Relaxed structures from a DFT study of the gas-phase reaction HfCp2Cl2 + B(OH)(OSiH3)2 → Hf(OB(OSiH3)2)CpCl2 + CpH; second reactant: a molecular model of boron's hydroxyl, surface modeled: silica

They can include metastable forms and fragments. Learned potentials proposed many of the starting structures.

A free molecule (1 B, 5 C, 2 Cl, 11 H, 1 Hf, 3 O and 2 Si atoms, singlet), relaxed in ωB97X-D3(BJ):
25
pbc="F F F"
Hf 0.253 -1.567 -0.971
C 2.114 -0.575 -2.291
H 3.129 -0.91 -2.077
C 1.223 -1.165 -3.225
H 1.435 -2.03 -3.855
C 0 -0.446 -3.178
H -0.893 -0.667 -3.762
C 0.128 0.574 -2.202
H -0.643 1.28 -1.893
C 1.437 0.495 -1.654
H 1.828 1.132 -0.861
Cl 1.859 -3.121 -0.202
Cl -1.622 -2.851 -1.618
O -0.328 -0.656 0.643
B -0.569 0.445 1.409
O -0.983 0.31 2.71
Si -1.227 -1.136 3.495
H -2.285 -1.919 2.812
H 0.034 -1.916 3.535
H -1.657 -0.796 4.871
O -0.399 1.703 0.89
Si -0.658 3.131 1.697
H -0.352 4.21 0.726
H -2.071 3.236 2.134
H 0.247 3.24 2.867

The reactants' complex (1 B, 10 C, 2 Cl, 17 H, 1 Hf, 3 O and 2 Si atoms, singlet), relaxed in ωB97X-D3(BJ):
36
pbc="F F F"
Hf -1.793 0.916 0.439
C -1.589 0.077 -1.897
H -1.998 -0.902 -2.143
C -2.273 1.309 -1.978
H -3.315 1.449 -2.263
C -1.374 2.337 -1.583
H -1.613 3.397 -1.504
C -0.134 1.739 -1.272
H 0.76 2.253 -0.924
C -0.267 0.337 -1.435
H 0.513 -0.407 -1.279
C -1.167 -0.916 2.016
H -0.16 -0.886 2.429
C -1.545 -1.528 0.802
H -0.891 -2.091 0.136
C -2.934 -1.278 0.595
H -3.535 -1.626 -0.244
C -3.409 -0.539 1.706
H -4.425 -0.172 1.84
C -2.319 -0.292 2.57
H -2.346 0.299 3.484
Cl -3.669 2.397 0.7
Cl -0.242 2.14 1.859
O 2.584 1.271 0.597
H 1.876 1.492 1.224
B 2.733 -0.06 0.358
O 2.031 -1.012 1.06
Si 2.106 -2.647 0.801
H 3.494 -3.152 0.917
H 1.246 -3.272 1.834
H 1.561 -2.968 -0.545
O 3.587 -0.468 -0.636
Si 4.438 0.504 -1.679
H 5.412 1.34 -0.937
H 5.154 -0.406 -2.604
H 3.505 1.367 -2.445
